Relaxed structures: Fm-3m Ag(110) on Pmn21 Cu3AsS4(010)

8 cells of Ag(110) on 2 of Cu3AsS4(010), with [1-12] along [101]; the film is strained by −0.3% and −4.7% in the plane and +3.4% along its normal. The learned potential PET-MAD placed the film on the substrate, for up to three pairs of terminations. DFT then relaxed up to 6 Å on each side of the interface, with the rest of the substrate held and the rest of the film rigid, and the same atoms of each slab alone.

The interface (Ag64As16Cu48S64), relaxed in r2SCAN+rVV10:
192
Lattice="6.1074 7.3351 0 -6.1074 7.3351 0 0 0 50.4" pbc="T T F"
S 0.669 1.859 7.193
S 0.67 5.47 7.195
S 0.669 9.194 7.193
S 0.67 12.805 7.195
Cu -3.381 5.554 7.911
Cu 2.726 5.554 7.911
Cu -3.382 9.107 7.91
Cu 2.725 9.107 7.91
S -2.282 3.664 8.169
S -2.282 10.999 8.169
As -0.029 3.664 8.276
As -0.029 10.999 8.276
Cu -6.029 7.332 8.403
Cu 0.078 7.332 8.403
S -2.226 7.331 8.509
S 3.882 7.331 8.509
Cu 3.032 3.666 10.344
Cu 3.032 11.001 10.344
S 0.753 3.672 10.396
S 0.753 11.007 10.396
S -5.309 7.334 10.574
As -3.065 7.333 10.588
S 0.798 7.334 10.574
As 3.042 7.333 10.588
Cu -0.043 1.872 11.514
Cu -0.045 5.469 11.519
Cu -0.043 9.207 11.514
Cu -0.045 12.804 11.519
S -2.304 5.471 11.581
S 3.804 5.471 11.581
S -2.3 9.195 11.58
S 3.807 9.195 11.58
S 0.753 1.839 13.646
S 0.753 5.497 13.646
S 0.753 9.174 13.646
S 0.753 12.832 13.646
Cu -3.098 5.515 13.705
Cu 3.01 5.515 13.705
Cu -3.098 9.156 13.705
Cu 3.01 9.156 13.705
S -2.236 3.668 14.688
As 0.002 3.668 14.715
S -2.236 11.003 14.688
As 0.002 11.003 14.715
S -2.275 7.335 14.797
Cu -0.006 7.335 14.79
S 3.832 7.335 14.797
Cu 6.101 7.335 14.79
S 0.779 3.668 16.805
Cu 3.048 3.667 16.812
S 0.779 11.003 16.805
Cu 3.048 11.003 16.812
S -5.29 7.335 16.914
As -3.052 7.335 16.887
S 0.817 7.335 16.914
As 3.055 7.335 16.887
Cu -0.044 1.847 17.897
Cu -0.044 5.488 17.897
Cu -0.044 9.182 17.897
Cu -0.044 12.823 17.897
S -2.3 5.506 17.957
S 3.807 5.506 17.957
S -2.3 9.164 17.957
S 3.807 9.164 17.957
S 0.753 1.839 20.028
S 0.753 5.497 20.028
S 0.753 9.174 20.028
S 0.753 12.832 20.028
Cu -3.098 5.515 20.088
Cu 3.01 5.515 20.088
Cu -3.098 9.156 20.088
Cu 3.01 9.156 20.088
S -2.236 3.668 21.071
As 0.002 3.668 21.098
S -2.236 11.003 21.071
As 0.002 11.003 21.098
S -2.275 7.335 21.179
Cu -0.006 7.335 21.173
S 3.832 7.335 21.179
Cu 6.101 7.335 21.173
S 0.779 3.668 23.188
Cu 3.048 3.667 23.195
S 0.779 11.003 23.188
Cu 3.048 11.003 23.195
S -5.29 7.335 23.296
As -3.052 7.335 23.269
S 0.817 7.335 23.296
As 3.055 7.335 23.269
Cu -0.044 1.847 24.28
S -2.3 5.506 24.339
Cu -0.044 5.488 24.28
S 3.807 5.506 24.339
S -2.3 9.164 24.339
Cu -0.044 9.182 24.28
S 3.807 9.164 24.339
Cu -0.044 12.823 24.28
S 0.767 1.833 26.421
S 0.737 5.52 26.399
Cu 2.974 5.483 26.441
S 0.753 9.243 26.386
S 0.748 12.787 26.402
Cu -3.102 5.412 26.504
Cu -3.079 9.124 26.459
Cu 3.004 9.221 26.494
S -2.163 10.998 27.297
S 3.833 7.306 27.446
As 0.012 3.679 27.473
S -2.233 7.297 27.494
Cu 0.028 7.391 27.521
Cu -0.009 14.645 27.536
S -2.281 3.637 27.689
As 0.084 11.012 27.677
Cu 3.203 3.88 29.402
S 0.958 3.756 29.549
As 3.223 7.717 29.547
S 0.941 7.443 29.604
As -2.923 7.458 29.597
S -5.218 7.276 29.656
Cu -2.747 3.634 29.899
Cu 0.152 1.845 30.396
Cu 0.008 5.585 30.369
S 3.905 5.682 30.58
Cu 0.024 9.224 30.559
S -2.18 9.373 30.573
Cu -0.008 12.819 30.63
S -2.156 5.736 30.836
S 1.27 11.018 30.87
S -1.604 2.371 31.602
Ag 0.173 3.79 32.764
Ag -4.466 5.552 32.813
Ag 3.179 7.402 32.784
Ag -5.21 8.278 32.808
Ag -0.641 6.512 32.854
Ag -2.205 11.992 32.898
Ag -1.429 9.241 32.963
Ag 2.292 10.113 32.978
Ag -1.41 1.901 34.329
Ag 1.615 5.578 34.276
Ag -2.991 7.382 34.325
Ag -3.75 10.155 34.315
Ag -0.628 13.815 34.317
Ag -2.174 4.646 34.354
Ag 0.849 8.278 34.367
Ag 0.086 11.076 34.374
Ag 0.111 3.741 35.799
Ag -4.469 5.549 35.806
Ag -0.687 6.481 35.81
Ag 3.168 7.392 35.767
Ag -5.248 8.321 35.794
Ag -1.45 9.223 35.815
Ag 2.394 10.141 35.827
Ag -2.204 11.99 35.789
Ag -1.42 1.892 37.282
Ag -2.182 4.643 37.31
Ag 1.63 5.571 37.294
Ag -2.966 7.398 37.316
Ag 0.867 8.309 37.315
Ag -3.72 10.152 37.311
Ag 0.092 11.062 37.312
Ag -0.662 13.812 37.297
Ag 0.1 3.729 38.774
Ag -4.48 5.563 38.774
Ag -0.663 6.48 38.774
Ag 3.154 7.397 38.774
Ag -5.244 8.314 38.774
Ag -1.427 9.231 38.774
Ag 2.39 10.148 38.774
Ag -2.19 11.982 38.774
Ag -1.428 1.895 40.257
Ag -2.192 4.645 40.257
Ag 1.625 5.562 40.257
Ag -2.955 7.396 40.257
Ag 0.862 8.313 40.257
Ag -3.719 10.146 40.257
Ag 0.099 11.063 40.257
Ag -0.665 13.814 40.257
Ag 0.098 3.727 41.783
Ag -4.482 5.561 41.783
Ag -0.665 6.478 41.783
Ag 3.152 7.394 41.783
Ag -5.246 8.311 41.783
Ag -1.429 9.228 41.783
Ag 2.389 10.145 41.783
Ag -2.192 11.979 41.783
Ag -1.432 1.894 43.197
Ag -2.195 4.644 43.197
Ag 1.622 5.561 43.197
Ag -2.958 7.395 43.197
Ag 0.859 8.312 43.197
Ag -3.722 10.146 43.197
Ag 0.095 11.063 43.197
Ag -0.668 13.813 43.197

The strained slab of Fm-3m Ag(110) alone (Ag64), relaxed in r2SCAN+rVV10:
64
Lattice="6.1074 7.3351 0 -6.1074 7.3351 0 0 0 24" pbc="T T F"
Ag 0.097 3.731 6.829
Ag -4.483 5.564 6.829
Ag -0.666 6.481 6.829
Ag 3.151 7.398 6.829
Ag -5.247 8.315 6.829
Ag -1.43 9.232 6.829
Ag 2.387 10.149 6.829
Ag -2.193 11.982 6.829
Ag -1.427 1.896 8.242
Ag -2.191 4.646 8.242
Ag 1.626 5.563 8.242
Ag -2.954 7.397 8.242
Ag 0.863 8.314 8.242
Ag -3.718 10.148 8.242
Ag 0.099 11.065 8.242
Ag -0.664 13.815 8.242
Ag 0.1 3.73 9.768
Ag -4.48 5.564 9.768
Ag -0.663 6.481 9.768
Ag 3.154 7.397 9.768
Ag -5.244 8.314 9.768
Ag -1.426 9.231 9.768
Ag 2.391 10.148 9.768
Ag -2.19 11.982 9.768
Ag -1.426 1.896 11.251
Ag -2.189 4.646 11.251
Ag 1.628 5.563 11.251
Ag -2.952 7.397 11.251
Ag 0.865 8.314 11.251
Ag -3.716 10.148 11.251
Ag 0.101 11.064 11.251
Ag -0.662 13.815 11.251
Ag 0.101 3.729 12.748
Ag -4.479 5.563 12.748
Ag -0.662 6.479 12.748
Ag 3.155 7.396 12.748
Ag -5.242 8.313 12.748
Ag -1.425 9.23 12.748
Ag 2.392 10.147 12.748
Ag -2.189 11.981 12.748
Ag -1.427 1.894 14.231
Ag -2.19 4.644 14.231
Ag 1.627 5.561 14.231
Ag -2.954 7.395 14.231
Ag 0.863 8.312 14.231
Ag -3.717 10.146 14.231
Ag 0.1 11.062 14.231
Ag -0.664 13.813 14.231
Ag 0.099 3.726 15.758
Ag -4.481 5.56 15.758
Ag -0.664 6.477 15.758
Ag 3.153 7.394 15.758
Ag -5.244 8.31 15.758
Ag -1.427 9.227 15.758
Ag 2.39 10.144 15.758
Ag -2.191 11.978 15.758
Ag -1.43 1.893 17.171
Ag -2.194 4.644 17.171
Ag 1.623 5.561 17.171
Ag -2.957 7.394 17.171
Ag 0.86 8.311 17.171
Ag -3.72 10.145 17.171
Ag 0.097 11.062 17.171
Ag -0.667 13.813 17.171
